Relaxed crystal structures

Zr2Rh (I4/mcm), relaxed in r2SCAN+rVV10:
{"group": "I4/mcm", "cell": {"a": 6.471, "c": 5.633}, "sites": [["Rh", "4a", 0, 0, 0.25], ["Zr", "8h", 0.1664, 0.6664, 0]]}

Zr2Rh (I4/mmm), relaxed in r2SCAN+rVV10:
{"group": "I4/mmm", "cell": {"a": 3.292, "c": 10.553}, "sites": [["Rh", "2a", 0, 0, 0], ["Zr", "4e", 0, 0, 0.3456]]}

Zr2NbTc3 (P-3m1), relaxed in r2SCAN+rVV10:
{"group": "P-3m1", "cell": {"a": 4.565, "c": 5.612}, "sites": [["Nb", "1a", 0, 0, 0], ["Zr", "2d", "1/3", "2/3", 0.3318], ["Tc", "1b", 0, 0, 0.5], ["Tc", "2d", "1/3", "2/3", 0.84]]}

Zr2Co (I4/mcm), relaxed in r2SCAN+rVV10:
{"group": "I4/mcm", "cell": {"a": 6.299, "c": 5.567}, "sites": [["Co", "4a", 0, 0, 0.25], ["Zr", "8h", 0.1748, 0.6748, 0]]}

ZrNiAl (P-62m), relaxed in LDA:
{"group": "P-62m", "cell": {"a": 6.77, "c": 3.436}, "sites": [["Zr", "3g", 0.5907, 0, 0.5], ["Al", "3f", 0.2491, 0, 0], ["Ni", "2c", "1/3", "2/3", 0], ["Ni", "1b", 0, 0, 0.5]]}

Zr2VRe3 (R-3m), relaxed in LDA:
{"group": "R-3m", "cell": {"a": 5.219, "c": 12.558}, "sites": [["V", "3a", 0, 0, 0], ["Re", "9d", 0.5, 0, 0.5], ["Zr", "6c", 0, 0, 0.3757]]}

ZrTiRh (I4mm), relaxed in r2SCAN+rVV10:
{"group": "I4mm", "cell": {"a": 3.155, "c": 10.301}, "sites": [["Rh", "2a", 0, 0, 0], ["Zr", "2a", 0, 0, 0.3294], ["Ti", "2a", 0, 0, 0.6442]]}

Zr2Ir (I4/mcm), relaxed in LDA:
{"group": "I4/mcm", "cell": {"a": 6.414, "c": 5.6}, "sites": [["Ir", "4a", 0, 0, 0.25], ["Zr", "8h", 0.168, 0.668, 0]]}

Zr4RuPt (I422), relaxed in LDA:
{"group": "I422", "cell": {"a": 6.423, "c": 5.567}, "sites": [["Ru", "2a", 0, 0, 0], ["Pt", "2b", 0, 0, 0.5], ["Zr", "8j", 0.1657, 0.6657, 0.25]]}

HfZrIr (Fmmm), relaxed in r2SCAN+rVV10:
{"group": "Fmmm", "cell": {"a": 8.986, "b": 9.269, "c": 5.732}, "sites": [["Ir", "8f", 0.25, 0.25, 0.25], ["Zr", "8g", 0.1753, 0, 0], ["Hf", "8h", 0, 0.3283, 0]]}
